Relaxed structures from a DFT study of a free-standing 1.65 nm diameter [010] nanowire of NiSi (Pnma); 60 atoms per repeat

They can include metastable forms, forms that only their symmetry keeps from distorting, and reference structures, such as a clean host or a free molecule. Many lattices were held, and may come from another functional.

A wire (30 Ni and 30 Si atoms), relaxed in PBEsol:
60
Lattice="3.3378 0 0 0 27.1 0 0 -13.55 23.4693" pbc="T F F"
Si 0.834 5.169 4.426
Ni 2.503 6.695 4.611
Ni 2.503 4.088 5.371
Ni 2.503 9.303 5.487
Si 0.834 7.816 5.699
Si 0.834 2.559 5.762
Si 2.503 5.929 6.745
Si 2.503 11.088 6.897
Ni 0.834 4.367 7.234
Ni 0.834 9.48 7.311
Si 2.503 0.181 7.773
Ni 0.834 1.77 7.905
Ni 0.834 6.913 7.943
Ni 0.834 12.021 8.125
Si 2.503 3.365 8.401
Si 2.503 8.486 8.518
Si 2.503 13.551 8.731
Si 0.834 5.191 9.421
Si 0.834 10.251 9.508
Si 0.834 0.022 9.575
Ni 2.503 1.683 9.918
Ni 2.503 6.77 10.004
Ni 2.503 11.743 10.131
Ni 2.503 -0.877 10.65
Ni 2.503 4.186 10.63
Ni 2.503 9.271 10.766
Ni 2.503 14.26 10.893
Si 0.834 2.598 11.181
Si 0.834 7.696 11.288
Si 0.834 12.842 11.291
Si 2.503 0.708 12.178
Si 2.503 5.854 12.181
Si 2.503 10.952 12.289
Ni 0.834 -0.71 12.576
Ni 0.834 4.279 12.704
Ni 0.834 9.364 12.84
Ni 0.834 14.427 12.82
Ni 0.834 1.807 13.339
Ni 0.834 6.78 13.465
Ni 0.834 11.867 13.551
Si 2.503 13.528 13.895
Si 2.503 3.299 13.961
Si 2.503 8.359 14.048
Si 0.834 -0.001 14.738
Si 0.834 5.064 14.951
Si 0.834 10.185 15.068
Ni 2.503 1.529 15.345
Ni 2.503 6.637 15.526
Ni 2.503 11.78 15.564
Si 0.834 13.369 15.697
Ni 2.503 4.07 16.159
Ni 2.503 9.183 16.235
Si 0.834 2.462 16.572
Si 0.834 7.621 16.725
Si 2.503 10.991 17.707
Si 2.503 5.734 17.771
Ni 0.834 4.247 17.982
Ni 0.834 9.462 18.098
Ni 0.834 6.855 18.859
Si 2.503 8.381 19.043

A wire (30 Ni and 30 Si atoms), relaxed in r2SCAN:
60
Lattice="3.3378 0 0 0 27.1 0 0 -13.55 23.4693" pbc="T F F"
Si 0.834 5.167 4.29
Ni 2.503 6.682 4.555
Ni 2.503 4.117 5.301
Ni 2.503 9.292 5.414
Si 0.834 2.594 5.72
Si 0.834 7.799 5.651
Si 2.503 5.924 6.684
Si 2.503 11.066 6.819
Ni 0.834 4.351 7.23
Ni 0.834 9.457 7.268
Si 2.503 0.162 7.784
Ni 0.834 1.769 7.865
Ni 0.834 6.894 7.908
Ni 0.834 12.002 8.061
Si 2.503 3.36 8.408
Si 2.503 8.48 8.5
Si 2.503 13.538 8.689
Si 0.834 5.188 9.403
Si 0.834 0.028 9.547
Si 0.834 10.253 9.458
Ni 2.503 1.689 9.929
Ni 2.503 6.775 10.001
Ni 2.503 11.751 10.11
Ni 2.503 -0.858 10.632
Ni 2.503 4.19 10.628
Ni 2.503 9.281 10.734
Ni 2.503 14.256 10.852
Si 0.834 2.591 11.202
Si 0.834 7.692 11.296
Si 0.834 12.853 11.285
Si 2.503 0.697 12.184
Si 2.503 5.858 12.173
Si 2.503 10.959 12.267
Ni 0.834 -0.706 12.618
Ni 0.834 4.269 12.736
Ni 0.834 9.36 12.841
Ni 0.834 14.408 12.837
Ni 0.834 1.799 13.359
Ni 0.834 6.775 13.469
Ni 0.834 11.861 13.54
Si 2.503 13.522 13.922
Si 2.503 3.297 14.011
Si 2.503 8.362 14.067
Si 0.834 0.012 14.781
Si 0.834 5.07 14.969
Si 0.834 10.19 15.061
Ni 2.503 1.548 15.409
Ni 2.503 6.656 15.561
Ni 2.503 11.781 15.604
Si 0.834 13.388 15.686
Ni 2.503 4.093 16.201
Ni 2.503 9.199 16.24
Si 0.834 2.484 16.651
Si 0.834 7.626 16.785
Si 2.503 10.956 17.75
Si 2.503 5.751 17.819
Ni 0.834 4.258 18.055
Ni 0.834 9.433 18.168
Ni 0.834 6.868 18.914
Si 2.503 8.383 19.179
